Relaxed structures from a DFT study of CH3CH(CH3)NCH(O)CHNCH(CH3)CH3 adsorbed on Ni(111)

They can include metastable forms and reference structures, such as a clean host or a free molecule. Learned potentials proposed many of the starting structures, and made any amorphous part.

A slab (C8H16N2Ni100O, net moment 63.7 μB), relaxed in rev-vdW-DF2 with the first 50 atoms held:
127
Lattice="12.3637 0 0 -6.1818 10.7072 0 0 0 22.5" pbc="T T F"
Ni 0 0 6
Ni 2.473 0 6
Ni 4.946 0 6
Ni 7.418 0 6
Ni 9.891 0 6
Ni -1.236 2.141 6
Ni 1.236 2.141 6
Ni 3.709 2.141 6
Ni 6.182 2.141 6
Ni 8.655 2.141 6
Ni -2.473 4.283 6
Ni 0 4.283 6
Ni 2.473 4.283 6
Ni 4.946 4.283 6
Ni 7.418 4.283 6
Ni -3.709 6.424 6
Ni -1.236 6.424 6
Ni 1.236 6.424 6
Ni 3.709 6.424 6
Ni 6.182 6.424 6
Ni -4.946 8.566 6
Ni -2.473 8.566 6
Ni 0 8.566 6
Ni 2.473 8.566 6
Ni 4.946 8.566 6
Ni 0 1.428 8.019
Ni 2.473 1.428 8.019
Ni 4.946 1.428 8.019
Ni 7.418 1.428 8.019
Ni 9.891 1.428 8.019
Ni -1.236 3.569 8.019
Ni 1.236 3.569 8.019
Ni 3.709 3.569 8.019
Ni 6.182 3.569 8.019
Ni 8.655 3.569 8.019
Ni -2.473 5.71 8.019
Ni 0 5.71 8.019
Ni 2.473 5.71 8.019
Ni 4.946 5.71 8.019
Ni 7.418 5.71 8.019
Ni -3.709 7.852 8.019
Ni -1.236 7.852 8.019
Ni 1.236 7.852 8.019
Ni 3.709 7.852 8.019
Ni 6.182 7.852 8.019
Ni -4.946 9.993 8.019
Ni -2.473 9.993 8.019
Ni 0 9.993 8.019
Ni 2.473 9.993 8.019
Ni 4.946 9.993 8.019
Ni 1.235 0.715 10.033
Ni 6.17 0.725 10.029
Ni 8.665 0.726 10.007
Ni 2.489 2.847 10.033
Ni 0.006 2.854 10.024
Ni 9.89 2.859 10.027
Ni -1.229 4.997 10.025
Ni 1.243 4.996 10.027
Ni 3.716 4.991 10.03
Ni 6.182 4.994 10.033
Ni 8.654 4.993 10.026
Ni -2.472 7.135 10.025
Ni 2.477 7.135 10.033
Ni 4.941 7.146 10.037
Ni 7.415 7.138 10.033
Ni 1.234 9.246 9.981
Ni -3.715 9.283 10.026
Ni -1.235 9.285 10.043
Ni 6.174 9.283 10.032
Ni 3.728 0.699 10.07
Ni 11.113 0.707 10.058
Ni 4.969 2.842 10.068
Ni 7.419 2.846 10.061
Ni -0.001 7.149 10.056
Ni 3.702 9.307 10.072
Ni 1.25 10.609 11.879
Ni 1.248 2.144 12.03
Ni 3.705 2.132 12.032
Ni -1.187 2.173 12.004
Ni -2.464 4.31 12.015
Ni 0.01 4.292 12.027
Ni 2.474 4.281 12.03
Ni 4.94 4.292 12.029
Ni 7.421 4.306 12.019
Ni -1.249 6.412 12.025
Ni 1.23 6.412 12.029
Ni 3.709 6.415 12.034
Ni 6.168 6.434 12.035
Ni 8.637 6.421 12.031
Ni -2.543 8.532 12.004
Ni 2.475 8.522 12.029
Ni 4.928 8.585 12.041
Ni 7.39 8.565 12.033
Ni -3.735 10.702 12.032
Ni 6.173 10.703 12.031
Ni 8.701 2.167 12.066
Ni -0.056 8.543 12.119
Ni 9.828 0.033 12.219
Ni 6.204 2.136 12.159
Ni -1.257 10.674 12.168
N -0.381 9.733 13.627
N 8.976 1.112 13.668
C 0.985 10.098 13.746
O 6.682 1.807 13.931
H 10.848 1.91 14.121
C 7.598 0.825 14.225
H 1.607 9.346 14.267
H -2.065 8.784 14.378
C 9.938 1.608 14.695
H 9.181 3.646 14.705
C -1.143 9.225 14.808
H -0.09 7.32 14.882
H 4.093 0.448 15.131
H 4.591 10.346 15.074
H 7.688 0.77 15.334
C 9.437 2.854 15.427
C 10.369 0.488 15.644
C -0.393 8.132 15.563
C -1.542 10.395 15.706
H 8.543 2.648 16.033
H 10.227 3.229 16.094
H 0.504 8.524 16.067
H 5.523 0.168 16.152
H 9.527 0.128 16.258
H 11.148 0.855 16.329
H -1.05 7.707 16.336
H -2.186 10.031 16.521

A slab (C8H16N2Ni100O, net moment 64.3 μB), relaxed in rev-vdW-DF2 with the first 50 atoms held:
127
Lattice="12.3637 0 0 -6.1818 10.7072 0 0 0 22.5" pbc="T T F"
Ni 0 0 6
Ni 2.473 0 6
Ni 4.946 0 6
Ni 7.418 0 6
Ni 9.891 0 6
Ni -1.236 2.141 6
Ni 1.236 2.141 6
Ni 3.709 2.141 6
Ni 6.182 2.141 6
Ni 8.655 2.141 6
Ni -2.473 4.283 6
Ni 0 4.283 6
Ni 2.473 4.283 6
Ni 4.946 4.283 6
Ni 7.418 4.283 6
Ni -3.709 6.424 6
Ni -1.236 6.424 6
Ni 1.236 6.424 6
Ni 3.709 6.424 6
Ni 6.182 6.424 6
Ni -4.946 8.566 6
Ni -2.473 8.566 6
Ni 0 8.566 6
Ni 2.473 8.566 6
Ni 4.946 8.566 6
Ni 0 1.428 8.019
Ni 2.473 1.428 8.019
Ni 4.946 1.428 8.019
Ni 7.418 1.428 8.019
Ni 9.891 1.428 8.019
Ni -1.236 3.569 8.019
Ni 1.236 3.569 8.019
Ni 3.709 3.569 8.019
Ni 6.182 3.569 8.019
Ni 8.655 3.569 8.019
Ni -2.473 5.71 8.019
Ni 0 5.71 8.019
Ni 2.473 5.71 8.019
Ni 4.946 5.71 8.019
Ni 7.418 5.71 8.019
Ni -3.709 7.852 8.019
Ni -1.236 7.852 8.019
Ni 1.236 7.852 8.019
Ni 3.709 7.852 8.019
Ni 6.182 7.852 8.019
Ni -4.946 9.993 8.019
Ni -2.473 9.993 8.019
Ni 0 9.993 8.019
Ni 2.473 9.993 8.019
Ni 4.946 9.993 8.019
Ni 1.227 0.715 10.03
Ni 3.698 0.725 10.026
Ni 6.175 0.717 10.024
Ni 7.422 2.843 10.03
Ni 9.895 2.846 10.031
Ni -0.001 2.855 10.033
Ni 2.468 2.875 10.035
Ni 4.939 2.861 10.025
Ni -1.229 4.996 10.027
Ni 6.186 4.986 10.016
Ni 8.66 4.992 10.028
Ni -2.46 7.14 10.025
Ni 4.942 7.136 10.031
Ni 7.427 7.14 10.014
Ni -3.71 9.286 10.02
Ni -1.243 9.284 10.021
Ni 1.218 9.283 9.987
Ni 3.718 9.27 10.029
Ni 6.172 9.271 10.049
Ni 8.666 0.696 10.054
Ni 11.107 0.694 10.073
Ni 1.24 5.027 10.082
Ni 3.709 5.027 10.064
Ni 0.027 7.128 10.073
Ni 2.465 7.127 10.08
Ni 2.378 8.61 11.926
Ni 2.47 0.01 12.03
Ni 4.913 0.018 12.025
Ni 7.345 0.041 12.003
Ni 1.24 2.145 12.027
Ni 8.659 2.138 12.029
Ni 11.122 2.127 12.038
Ni 3.7 2.153 12.032
Ni 6.169 2.154 12.029
Ni -0.003 4.275 12.024
Ni 2.488 4.298 12.034
Ni 4.954 4.269 12.016
Ni 7.438 4.258 12.025
Ni 9.894 4.269 12.024
Ni -3.683 6.414 12.015
Ni -1.242 6.418 12.019
Ni 6.26 6.374 11.974
Ni -4.904 8.57 12.009
Ni -2.481 8.575 12.02
Ni -0.057 8.589 11.998
Ni -6.161 10.706 12.035
Ni 5.034 8.524 12.091
Ni 3.755 6.446 12.157
Ni 3.73 10.661 12.164
Ni 1.245 6.458 12.378
O 2.827 9.42 13.58
N 4.361 7.573 13.666
H 6.07 6.392 13.919
H -1.422 6.233 14.149
H 0.127 4.19 14.197
N 1.4 6.764 14.336
C 3.358 8.388 14.383
C 5.355 6.94 14.588
H 6.586 8.733 14.698
H 4.145 5.16 14.9
C 2.217 7.559 14.947
C -0.977 6.574 15.107
H -1.029 7.672 15.138
H 1.602 4.214 15.201
C 0.558 4.556 15.151
H 3.854 8.865 15.249
C 0.449 6.069 15.269
C 6.205 7.946 15.368
C 4.746 5.868 15.492
H 7.067 7.423 15.808
H -1.607 6.161 15.91
H -0.013 4.082 15.964
H 5.549 5.306 15.993
H 2.104 7.661 16.037
H 5.65 8.419 16.194
H 0.778 6.339 16.289
H 4.11 6.309 16.277

A slab (C8H16N2Ni100O, net moment 63.9 μB), relaxed in rev-vdW-DF2 with the first 50 atoms held:
127
Lattice="12.3637 0 0 -6.1818 10.7072 0 0 0 22.5" pbc="T T F"
Ni 0 0 6
Ni 2.473 0 6
Ni 4.946 0 6
Ni 7.418 0 6
Ni 9.891 0 6
Ni -1.236 2.141 6
Ni 1.236 2.141 6
Ni 3.709 2.141 6
Ni 6.182 2.141 6
Ni 8.655 2.141 6
Ni -2.473 4.283 6
Ni 0 4.283 6
Ni 2.473 4.283 6
Ni 4.946 4.283 6
Ni 7.418 4.283 6
Ni -3.709 6.424 6
Ni -1.236 6.424 6
Ni 1.236 6.424 6
Ni 3.709 6.424 6
Ni 6.182 6.424 6
Ni -4.946 8.566 6
Ni -2.473 8.566 6
Ni 0 8.566 6
Ni 2.473 8.566 6
Ni 4.946 8.566 6
Ni 0 1.428 8.019
Ni 2.473 1.428 8.019
Ni 4.946 1.428 8.019
Ni 7.418 1.428 8.019
Ni 9.891 1.428 8.019
Ni -1.236 3.569 8.019
Ni 1.236 3.569 8.019
Ni 3.709 3.569 8.019
Ni 6.182 3.569 8.019
Ni 8.655 3.569 8.019
Ni -2.473 5.71 8.019
Ni 0 5.71 8.019
Ni 2.473 5.71 8.019
Ni 4.946 5.71 8.019
Ni 7.418 5.71 8.019
Ni -3.709 7.852 8.019
Ni -1.236 7.852 8.019
Ni 1.236 7.852 8.019
Ni 3.709 7.852 8.019
Ni 6.182 7.852 8.019
Ni -4.946 9.993 8.019
Ni -2.473 9.993 8.019
Ni 0 9.993 8.019
Ni 2.473 9.993 8.019
Ni 4.946 9.993 8.019
Ni 1.236 0.711 10.033
Ni 3.712 0.716 10.03
Ni 11.126 0.708 10.027
Ni 7.416 2.846 10.013
Ni 0 2.857 10.025
Ni 2.473 2.857 10.026
Ni 9.884 2.854 10.049
Ni 1.235 5 10.027
Ni 6.155 5 10.018
Ni 8.691 5.016 9.973
Ni -2.471 7.143 10.032
Ni -0.002 7.139 10.028
Ni 2.472 7.139 10.025
Ni 4.953 7.133 10.047
Ni -3.712 9.272 10.035
Ni -1.235 9.284 10.027
Ni 1.235 9.293 10.03
Ni 3.705 9.28 10.03
Ni 6.182 9.272 10.029
Ni 6.181 0.736 10.058
Ni 8.655 0.74 10.071
Ni 4.952 2.872 10.072
Ni -1.246 4.988 10.062
Ni 3.721 4.982 10.068
Ni 7.399 7.121 10.063
Ni 7.498 4.358 11.849
Ni -1.186 2.103 12.006
Ni 1.233 2.13 12.034
Ni 3.662 2.124 12.009
Ni 0.004 4.279 12.03
Ni 2.427 4.276 12.027
Ni -1.229 6.425 12.031
Ni 1.22 6.429 12.028
Ni 3.658 6.446 12.001
Ni -3.674 6.456 12.022
Ni -2.468 8.572 12.034
Ni -0.003 8.565 12.03
Ni 2.462 8.573 12.027
Ni 4.94 8.581 12.022
Ni 7.411 8.558 12.036
Ni -3.716 10.694 12.033
Ni -1.246 10.69 12.024
Ni 1.24 10.703 12.033
Ni 3.715 10.698 12.033
Ni 6.188 10.691 12.033
Ni 6.204 2.113 12.093
Ni -2.439 4.244 12.143
Ni 8.671 2.149 12.171
Ni 6.185 6.409 12.164
Ni 4.88 4.284 12.261
N 8.951 3.388 13.635
O 5.843 3.078 13.687
C 7.977 4.425 13.728
N 5.702 5.383 13.728
C 6.508 4.225 14.193
H 8.355 5.339 14.226
H 4.216 6.742 14.232
H 10.567 2.371 14.444
C 9.727 2.969 14.844
H 3.313 4.497 14.793
C 4.863 6.024 14.78
H -1.48 4.811 14.942
H 8.479 1.214 15.141
H 6.341 7.568 15.17
H 6.49 4.156 15.302
C 3.945 5.043 15.511
C -2.063 4.158 15.61
C 8.864 2.064 15.722
C 5.743 6.836 15.733
H 8.007 2.613 16.141
H 4.506 4.303 16.102
H 9.511 4.756 16.091
H 3.291 5.6 16.197
H 6.429 6.186 16.3
H -1.395 3.791 16.403
H 5.116 7.375 16.459
H 9.463 1.678 16.561

A slab (C8H16N2Ni100O, net moment 64.1 μB), relaxed in rev-vdW-DF2 with the first 50 atoms held:
127
Lattice="12.3637 0 0 -6.1818 10.7072 0 0 0 22.5" pbc="T T F"
Ni 0 0 6
Ni 2.473 0 6
Ni 4.946 0 6
Ni 7.418 0 6
Ni 9.891 0 6
Ni -1.236 2.141 6
Ni 1.236 2.141 6
Ni 3.709 2.141 6
Ni 6.182 2.141 6
Ni 8.655 2.141 6
Ni -2.473 4.283 6
Ni 0 4.283 6
Ni 2.473 4.283 6
Ni 4.946 4.283 6
Ni 7.418 4.283 6
Ni -3.709 6.424 6
Ni -1.236 6.424 6
Ni 1.236 6.424 6
Ni 3.709 6.424 6
Ni 6.182 6.424 6
Ni -4.946 8.566 6
Ni -2.473 8.566 6
Ni 0 8.566 6
Ni 2.473 8.566 6
Ni 4.946 8.566 6
Ni 0 1.428 8.019
Ni 2.473 1.428 8.019
Ni 4.946 1.428 8.019
Ni 7.418 1.428 8.019
Ni 9.891 1.428 8.019
Ni -1.236 3.569 8.019
Ni 1.236 3.569 8.019
Ni 3.709 3.569 8.019
Ni 6.182 3.569 8.019
Ni 8.655 3.569 8.019
Ni -2.473 5.71 8.019
Ni 0 5.71 8.019
Ni 2.473 5.71 8.019
Ni 4.946 5.71 8.019
Ni 7.418 5.71 8.019
Ni -3.709 7.852 8.019
Ni -1.236 7.852 8.019
Ni 1.236 7.852 8.019
Ni 3.709 7.852 8.019
Ni 6.182 7.852 8.019
Ni -4.946 9.993 8.019
Ni -2.473 9.993 8.019
Ni 0 9.993 8.019
Ni 2.473 9.993 8.019
Ni 4.946 9.993 8.019
Ni 3.713 0.712 10.036
Ni 8.644 0.702 10.036
Ni 11.129 0.709 10.032
Ni 7.42 2.847 10.028
Ni 9.892 2.85 10.03
Ni -0.004 2.853 10.02
Ni 2.47 2.857 10.018
Ni 4.954 2.859 10.023
Ni 1.233 4.998 10.017
Ni 3.714 5.001 10.03
Ni 6.191 5.002 10.032
Ni 8.656 4.992 10.037
Ni -2.462 7.101 9.982
Ni 2.475 7.145 10.023
Ni 4.955 7.145 10.03
Ni -3.723 9.3 9.99
Ni -1.226 9.283 10.044
Ni 3.711 9.28 10.033
Ni 1.248 0.71 10.053
Ni 6.163 0.7 10.065
Ni -1.234 5.013 10.071
Ni -0.011 7.148 10.062
Ni 7.431 7.151 10.057
Ni 1.207 9.263 10.087
Ni 6.202 9.273 10.07
Ni -2.529 8.491 11.824
Ni -0.009 0.023 12.035
Ni 7.409 0.01 12.041
Ni 9.885 0.003 12.035
Ni 8.654 2.136 12.033
Ni 11.122 2.138 12.032
Ni 1.222 2.167 12.015
Ni 3.714 2.222 11.993
Ni 6.193 2.162 12.028
Ni 0.008 4.259 12.014
Ni 2.48 4.297 12.019
Ni 4.957 4.306 12.032
Ni 7.414 4.271 12.034
Ni 9.894 4.254 12.037
Ni 1.289 6.404 11.982
Ni 3.727 6.435 12.027
Ni 6.177 6.426 12.029
Ni 8.654 6.351 12.032
Ni 2.494 8.574 12.028
Ni 4.954 8.572 12.039
Ni 2.477 0.064 12.098
Ni -4.944 8.61 12.145
Ni 4.917 0.056 12.153
Ni -1.227 6.39 12.171
Ni -0.028 8.578 12.264
O -3.374 8.314 13.532
N -2.528 10.556 13.646
N -0.617 7.392 13.759
H 0.983 6.051 14.01
H 3.578 1.871 14.122
C -0.998 8.672 14.066
C -2.461 9.167 14.18
C 3.576 0.912 14.691
C 0.375 6.721 14.665
H 1.82 8.357 14.712
H 1.405 0.918 14.778
H -0.364 9.206 14.784
H 5.726 0.993 15.01
H -1.043 5.116 15.045
H -2.709 9.174 15.264
C 1.336 7.644 15.402
C 2.26 0.86 15.469
C 4.801 0.941 15.606
C -0.421 5.824 15.612
H 2.129 7.031 15.854
H -4.019 10.643 16.061
H 2.207 1.711 16.166
H 0.845 8.204 16.214
H 4.846 0.056 16.261
H 4.758 1.829 16.254
H 0.266 5.257 16.257
H -1.08 6.432 16.253
